Relaxed point defects in AgBaSF (P4/nmm)

Each is one defect in a periodic cell, named by the atoms that it adds and removes. Nearby atoms may have rearranged, and its site needn't be the most stable one. Unless it was free, the lattice is the bulk crystal's, which may come from another functional.

One interstitial O atom (Ag12Ba12F12OS12, charge -2), relaxed in r2SCAN:
49
Lattice="-4.2448 8.4895 0 0 -4.2448 -9.3704 -8.4895 -8.4895 0" pbc="T T T"
Ag -11.759 -5.342 -9.36
Ag -5.289 -3.277 -9.364
Ag -5.336 -7.201 -9.333
Ag -3.146 -5.355 -9.285
Ag -1.071 -3.229 -9.321
Ag -3.21 -1.075 -9.332
Ag -5.302 1.062 -9.341
S -9.571 -1.146 -8.84
S -9.615 -9.554 -7.701
S -9.54 -5.339 -7.698
S -5.328 -5.29 -7.676
S -5.295 -1.089 -7.67
S -5.327 3.167 -7.68
Ba -11.436 -2.934 -6.282
Ba -3.201 1.089 -6.271
Ba -3.198 -3.248 -6.204
Ba -7.589 -3.068 -6.168
Ba -7.68 0.828 -6.164
Ba -7.269 -7.56 -6.137
O -9.564 -1.008 -5.902
F -9.583 -7.471 -4.719
F -7.44 -5.305 -4.658
F -5.315 -3.206 -4.654
F -3.187 -1.054 -4.729
F -5.314 1.028 -4.724
F -3.172 3.199 -4.727
F -5.285 5.299 -4.735
F -7.466 3.155 -4.644
F -7.671 -9.578 -4.529
F -9.583 -3.413 -4.534
F -7.21 -1.11 -4.511
F -5.34 -7.179 -4.418
Ba -9.577 -1.072 -3.338
Ba -5.302 3.17 -3.214
Ba -9.563 -5.425 -3.092
Ba -5.219 -1.063 -3.068
Ba -1.153 -1.088 -3.065
Ba -5.34 -5.217 -2.885
S -7.555 -7.533 -1.678
S -7.527 -3.123 -1.704
S -3.116 -3.141 -1.663
S -7.315 1 -1.712
S -3.201 1.059 -1.597
S -3.229 5.244 -1.627
Ag -9.585 0.693 -0.199
Ag -9.615 -3.077 -0.069
Ag -7.756 -5.23 -0.018
Ag -7.44 -1.077 -0.039
Ag -7.133 3.116 -0.03

One interstitial O atom (Ag12Ba12F12OS12), loosely relaxed in r2SCAN:
49
Lattice="-4.2448 8.4895 0 0 -4.2448 -9.3704 -8.4895 -8.4895 0" pbc="T T T"
Ag -9.587 -7.389 -9.363
Ag -5.28 -3.266 -9.356
Ag -5.29 1.055 -9.354
Ag -7.415 -5.352 -9.342
Ag -11.724 -5.341 -9.331
Ag -3.135 -5.323 -9.32
Ag -1.068 -3.222 -9.345
Ag -3.194 -1.094 -9.321
S -9.556 -1.109 -8.195
S -9.567 -9.578 -7.689
S -9.543 -5.341 -7.672
S -5.311 -5.335 -7.68
S -5.306 -1.095 -7.685
S -5.311 3.152 -7.682
O -9.536 -1.078 -6.569
Ba -7.385 -7.494 -6.214
Ba -11.629 -3.164 -6.237
Ba -7.469 -3.18 -6.217
Ba -3.185 -3.226 -6.22
Ba -7.483 0.982 -6.215
Ba -3.181 1.042 -6.238
F -9.544 -7.47 -4.678
F -7.423 -5.335 -4.671
F -5.322 -3.219 -4.671
F -3.179 -1.082 -4.67
F -5.318 1.024 -4.683
F -7.435 3.139 -4.661
F -3.174 3.176 -4.679
F -5.287 5.278 -4.68
F -9.555 -3.263 -4.602
F -11.715 -1.095 -4.601
F -7.391 -1.098 -4.595
F -9.559 1.077 -4.583
Ba -9.552 -5.371 -3.086
Ba -5.311 -5.307 -3.058
Ba -9.551 -1.097 -3.108
Ba -5.284 -1.087 -3.087
Ba -1.079 -1.089 -3.074
Ba -5.299 3.154 -3.119
S -7.442 -7.464 -1.61
S -7.443 -3.203 -1.623
S -3.163 -3.205 -1.635
S -7.408 1.027 -1.623
S -3.189 1.037 -1.603
S -3.186 5.262 -1.602
Ag -9.552 0.82 -0.058
Ag -7.625 -5.289 -0.003
Ag -5.268 -3.045 -0.03
Ag -7.235 3.141 -0.018

One interstitial O atom (Ag12Ba12F12OS12, charge +2, atomic moments summing to 1.6 μB), loosely relaxed in r2SCAN:
49
Lattice="-4.2448 8.4895 0 0 -4.2448 -9.3704 -8.4895 -8.4895 0" pbc="T T T"
Ag -11.743 -5.331 -9.358
Ag -3.196 -1.092 -9.354
Ag -9.627 -7.39 -9.317
Ag -7.426 -5.339 -9.338
Ag -3.124 -5.34 -9.339
Ag -5.239 -3.277 -9.311
Ag -1.12 -3.23 -9.305
Ag -5.257 1.048 -9.31
S -9.556 -1.093 -8.254
S -9.511 -9.559 -7.725
S -5.308 -5.375 -7.713
S -9.545 -5.298 -7.718
S -5.358 -1.111 -7.724
S -5.305 3.154 -7.7
O -9.495 -1.093 -6.684
Ba -7.418 -7.46 -6.17
Ba -11.664 -3.201 -6.184
Ba -7.442 -3.209 -6.167
Ba -3.179 -3.223 -6.208
Ba -7.44 1.022 -6.169
Ba -3.186 1.033 -6.217
F -9.553 -7.467 -4.663
F -5.306 -3.218 -4.667
F -3.175 -1.09 -4.672
F -5.307 1.029 -4.666
F -7.42 3.154 -4.65
F -3.18 3.16 -4.679
F -5.302 5.277 -4.66
F -7.434 -5.336 -4.645
F -9.556 -3.247 -4.619
F -11.699 -1.085 -4.622
F -7.403 -1.094 -4.602
F -9.556 1.052 -4.615
Ba -9.576 -5.356 -3.111
Ba -5.304 -5.323 -3.114
Ba -9.557 -1.104 -3.131
Ba -5.28 -1.081 -3.118
Ba -1.072 -1.091 -3.101
Ba -5.282 3.155 -3.13
S -7.409 -3.217 -1.553
S -3.198 -3.229 -1.559
S -7.438 1.031 -1.559
S -3.187 1.03 -1.579
S -3.183 5.273 -1.58
S -7.41 -7.438 -1.549
Ag -7.64 -5.315 -0.076
Ag -7.235 3.137 -0.086
Ag -5.286 -3.062 -0.04
Ag -9.558 0.876 -0.046

One interstitial O atom (Ag12Ba12F12OS12, charge -1, atomic moments summing to 0.8 μB), relaxed in r2SCAN:
49
Lattice="-4.2448 8.4895 0 0 -4.2448 -9.3704 -8.4895 -8.4895 0" pbc="T T T"
Ag -11.724 -5.329 -9.352
Ag -7.444 -5.315 -9.366
Ag -5.305 -3.237 -9.362
Ag -5.309 1.051 -9.352
Ag -3.164 -5.337 -9.299
Ag -1.068 -3.216 -9.335
Ag -3.2 -1.071 -9.341
S -9.566 -1.105 -8.331
S -9.584 -9.563 -7.718
S -9.551 -5.331 -7.709
S -5.328 -5.31 -7.704
S -5.314 -1.083 -7.703
S -5.322 3.164 -7.698
Ba -3.194 1.067 -6.261
Ba -7.327 -7.537 -6.19
Ba -3.2 -3.222 -6.227
Ba -11.555 -3.057 -6.238
Ba -7.552 -3.107 -6.198
Ba -7.582 0.913 -6.195
O -9.569 -1.043 -6.099
F -9.57 -7.472 -4.706
F -7.436 -5.316 -4.683
F -3.217 -5.333 -4.674
F -5.327 -3.196 -4.682
F -3.189 -1.063 -4.705
F -5.324 1.034 -4.717
F -3.182 3.191 -4.71
F -5.299 5.296 -4.712
F -7.59 -9.57 -4.539
F -5.332 -7.285 -4.499
F -9.576 -3.348 -4.546
F -7.3 -1.093 -4.537
Ba -9.571 -1.082 -3.251
Ba -5.311 3.167 -3.176
Ba -9.562 -5.401 -3.098
Ba -5.256 -1.063 -3.084
Ba -1.128 -1.085 -3.069
Ba -5.337 -5.248 -3.014
S -7.491 -7.487 -1.652
S -7.486 -3.154 -1.672
S -3.155 -3.171 -1.657
S -7.381 1.022 -1.686
S -3.203 1.051 -1.601
S -3.213 5.264 -1.623
Ag -7.637 -5.265 -0.052
Ag -5.325 -3.033 -0.05
Ag -9.565 0.843 -0.142
Ag -7.256 3.132 -0.062
Ag -9.597 -3.123 -0.033

One interstitial O atom (Ag12Ba12F12OS12, charge +1, atomic moments summing to 0.8 μB), loosely relaxed in r2SCAN:
49
Lattice="-4.2448 8.4895 0 0 -4.2448 -9.3704 -8.4895 -8.4895 0" pbc="T T T"
Ag -11.734 -5.347 -9.355
Ag -7.42 -5.34 -9.361
Ag -9.594 -7.393 -9.329
Ag -3.126 -5.321 -9.339
Ag -5.271 -3.268 -9.324
Ag -1.081 -3.226 -9.32
Ag -3.191 -1.094 -9.338
Ag -5.281 1.046 -9.326
S -9.555 -1.098 -8.209
S -9.549 -9.557 -7.712
S -5.308 -5.382 -7.701
S -9.543 -5.293 -7.703
S -5.319 -1.114 -7.706
S -5.307 3.152 -7.691
O -9.539 -1.082 -6.612
Ba -7.413 -7.48 -6.199
Ba -11.662 -3.18 -6.213
Ba -7.445 -3.195 -6.201
Ba -3.176 -3.221 -6.227
Ba -7.444 0.999 -6.2
Ba -3.188 1.037 -6.238
F -9.553 -7.466 -4.672
F -7.428 -5.334 -4.663
F -5.311 -3.218 -4.669
F -3.177 -1.087 -4.67
F -5.311 1.027 -4.674
F -7.428 3.144 -4.659
F -3.177 3.171 -4.678
F -5.298 5.28 -4.668
F -9.554 -3.255 -4.621
F -11.713 -1.088 -4.603
F -7.394 -1.099 -4.594
F -9.556 1.06 -4.607
Ba -9.566 -5.361 -3.088
Ba -5.307 -5.317 -3.085
Ba -9.558 -1.107 -3.109
Ba -5.273 -1.077 -3.096
Ba -1.082 -1.091 -3.075
Ba -5.289 3.156 -3.114
S -7.429 -7.447 -1.583
S -7.422 -3.215 -1.584
S -3.178 -3.225 -1.595
S -7.422 1.034 -1.589
S -3.191 1.031 -1.591
S -3.181 5.27 -1.59
Ag -7.251 3.142 -0.053
Ag -7.613 -5.311 -0.046
Ag -5.275 -3.05 -0.033
Ag -9.562 0.851 -0.046
